Relaxed structures from a DFT study of the bcc Mo(110) / Al3-terminated C15 Al2Ca(111) junction

They can include metastable forms and reference structures, such as a clean host or a free molecule. Learned potentials proposed many of the starting structures, and made any amorphous part.

The stack (Al33Ca12Mo60), relaxed in r2SCAN under constraints:
105
Lattice="5.5511 0 0 -2.7755 15.0506 0 0 0 34" pbc="T T F"
Mo 0.925 1.254 6.5
Mo 3.701 1.254 6.5
Mo 0 3.763 6.5
Mo 2.776 3.763 6.5
Mo -0.925 6.271 6.5
Mo 1.85 6.271 6.5
Mo 0.925 8.78 6.5
Mo 3.701 8.78 6.5
Mo 0 11.288 6.5
Mo 2.776 11.288 6.5
Mo -0.925 13.796 6.5
Mo 1.85 13.796 6.5
Mo 0 0 8.734
Mo 2.776 0 8.734
Mo 1.85 2.508 8.734
Mo 4.626 2.508 8.734
Mo 0.925 5.017 8.734
Mo 3.701 5.017 8.734
Mo 0 7.525 8.734
Mo 2.776 7.525 8.734
Mo -0.925 10.034 8.734
Mo 1.85 10.034 8.734
Mo -1.85 12.542 8.734
Mo 0.925 12.542 8.734
Mo 0.927 1.258 10.976
Mo 3.704 1.256 10.977
Mo 0.001 3.76 10.974
Mo 2.775 3.761 10.977
Mo -0.92 6.265 10.968
Mo 1.854 6.268 10.968
Mo 0.919 8.782 10.962
Mo 3.698 8.779 10.965
Mo 0 11.292 10.966
Mo 2.777 11.289 10.964
Mo -0.93 13.804 10.967
Mo 1.847 13.802 10.97
Mo -0.001 0 13.211
Mo 2.771 0.01 13.197
Mo 1.844 2.507 13.212
Mo 4.639 2.508 13.216
Mo 0.932 5.015 13.213
Mo 3.707 5.013 13.194
Mo -0.002 7.529 13.179
Mo 2.769 7.532 13.179
Mo -0.929 10.036 13.197
Mo 1.847 10.039 13.182
Mo -1.85 12.54 13.181
Mo 0.919 12.541 13.179
Mo -0.923 6.302 15.342
Mo 2.766 11.271 15.349
Mo 3.706 1.236 15.403
Mo 2.808 3.8 15.414
Mo 1.879 6.316 15.41
Mo 0.907 8.791 15.363
Mo 3.677 8.754 15.432
Mo 0.004 11.319 15.441
Mo -0.93 13.774 15.362
Mo 1.823 13.757 15.404
Mo 0.938 1.286 15.494
Mo 0.022 3.74 15.467
Al 0.255 7.396 17.503
Al -0.944 10.03 17.547
Al 1.854 10.002 17.499
Al -2.095 12.623 17.496
Al 2.199 0.016 17.602
Al 4.957 0.127 17.569
Al 1.463 4.862 17.577
Al 4.266 4.953 17.558
Al 3.105 2.486 17.656
Ca 3.061 7.478 18.928
Ca 0.629 12.548 18.93
Ca 0.388 2.487 19.211
Al 3.093 4.145 19.836
Al 0.433 9.16 19.752
Al -2.182 14.18 19.803
Ca 0.326 5.834 20.397
Ca 3.253 10.841 20.375
Ca 3.269 0.809 20.459
Al 0.458 0.81 22.122
Al 1.796 3.323 22.129
Al 4.575 3.333 22.12
Al 3.171 5.842 22.115
Al -0.972 8.348 22.092
Al 1.81 8.334 22.059
Al 0.447 10.841 22.083
Al -0.906 13.341 22.098
Al 1.864 13.342 22.08
Ca 3.211 0.815 23.844
Ca 0.435 5.832 23.844
Ca 3.211 10.849 23.844
Al 0.435 2.485 24.418
Al 3.211 7.502 24.418
Al 0.435 12.519 24.418
Ca 3.211 4.156 24.992
Ca 0.435 9.173 24.992
Ca -2.34 14.189 24.992
Al 1.823 1.651 26.718
Al 4.598 1.651 26.718
Al 0.435 4.16 26.718
Al -0.953 6.668 26.718
Al 1.823 6.668 26.718
Al 3.211 9.177 26.718
Al -0.953 11.685 26.718
Al 1.823 11.685 26.718
Al 0.435 14.194 26.718

One of the parted halves (Mo60), relaxed in r2SCAN with the first 24 atoms held:
60
Lattice="5.5511 0 0 -2.7755 15.0506 0 0 0 34" pbc="T T F"
Mo 0.925 1.254 6.5
Mo 3.701 1.254 6.5
Mo 0 3.763 6.5
Mo 2.776 3.763 6.5
Mo -0.925 6.271 6.5
Mo 1.85 6.271 6.5
Mo 0.925 8.78 6.5
Mo 3.701 8.78 6.5
Mo 0 11.288 6.5
Mo 2.776 11.288 6.5
Mo -0.925 13.796 6.5
Mo 1.85 13.796 6.5
Mo 0 0 8.734
Mo 2.776 0 8.734
Mo 1.85 2.508 8.734
Mo 4.626 2.508 8.734
Mo 0.925 5.017 8.734
Mo 3.701 5.017 8.734
Mo 0 7.525 8.734
Mo 2.776 7.525 8.734
Mo -0.925 10.034 8.734
Mo 1.85 10.034 8.734
Mo -1.85 12.542 8.734
Mo 0.925 12.542 8.734
Mo 0.925 1.254 10.968
Mo 3.7 1.254 10.968
Mo 0 3.762 10.968
Mo 2.775 3.763 10.968
Mo -0.925 6.271 10.968
Mo 1.85 6.271 10.968
Mo 0.925 8.779 10.968
Mo 3.7 8.779 10.968
Mo 0 11.288 10.968
Mo 2.775 11.288 10.968
Mo -0.926 13.796 10.968
Mo 1.85 13.796 10.968
Mo 0 0 13.214
Mo 2.775 -0.001 13.214
Mo 1.85 2.508 13.214
Mo 4.626 2.508 13.214
Mo 0.925 5.017 13.213
Mo 3.701 5.016 13.214
Mo 0 7.525 13.213
Mo 2.776 7.525 13.213
Mo -0.925 10.033 13.213
Mo 1.85 10.033 13.213
Mo -1.851 12.542 13.214
Mo 0.925 12.542 13.214
Mo 0.925 1.254 15.34
Mo 3.701 1.253 15.34
Mo 0 3.762 15.34
Mo 2.775 3.762 15.34
Mo -0.925 6.271 15.339
Mo 1.851 6.271 15.339
Mo 0.925 8.779 15.339
Mo 3.7 8.779 15.339
Mo -0.001 11.287 15.34
Mo 2.775 11.287 15.339
Mo -0.925 13.796 15.34
Mo 1.85 13.796 15.34

One of the parted halves (Al33Ca12), relaxed in r2SCAN with the first 18 atoms held:
45
Lattice="5.5511 0 0 -2.7755 15.0506 0 0 0 34" pbc="T T F"
Ca 3.211 0.815 23.844
Ca 0.435 5.832 23.844
Ca 3.211 10.849 23.844
Al 0.435 2.485 24.418
Al 3.211 7.502 24.418
Al 0.435 12.519 24.418
Ca 3.211 4.156 24.992
Ca 0.435 9.173 24.992
Ca -2.34 14.189 24.992
Al 1.823 1.651 26.718
Al 4.598 1.651 26.718
Al 0.435 4.16 26.718
Al -0.953 6.668 26.718
Al 1.823 6.668 26.718
Al 3.211 9.177 26.718
Al -0.953 11.685 26.718
Al 1.823 11.685 26.718
Al 0.435 14.194 26.718
Al 3.21 2.48 17.549
Al 1.824 4.984 17.539
Al 4.597 4.988 17.541
Al 0.432 7.501 17.547
Al -0.951 9.997 17.537
Al 1.823 10.011 17.541
Al 3.208 12.516 17.546
Al -0.955 15.019 17.539
Al 1.823 15.021 17.539
Ca 0.437 2.483 19.071
Ca 3.211 7.5 19.07
Ca 0.436 12.517 19.069
Al 3.21 4.149 19.813
Al 0.438 9.169 19.814
Al -2.34 14.184 19.813
Ca 3.21 0.808 20.408
Ca 0.435 5.826 20.406
Ca 3.212 10.843 20.408
Al 0.435 0.812 22.105
Al 1.82 3.317 22.099
Al 4.603 3.316 22.098
Al 3.212 5.83 22.104
Al -0.955 8.33 22.1
Al 1.826 8.333 22.1
Al 0.437 10.847 22.104
Al -0.949 13.35 22.1
Al 1.82 13.349 22.099
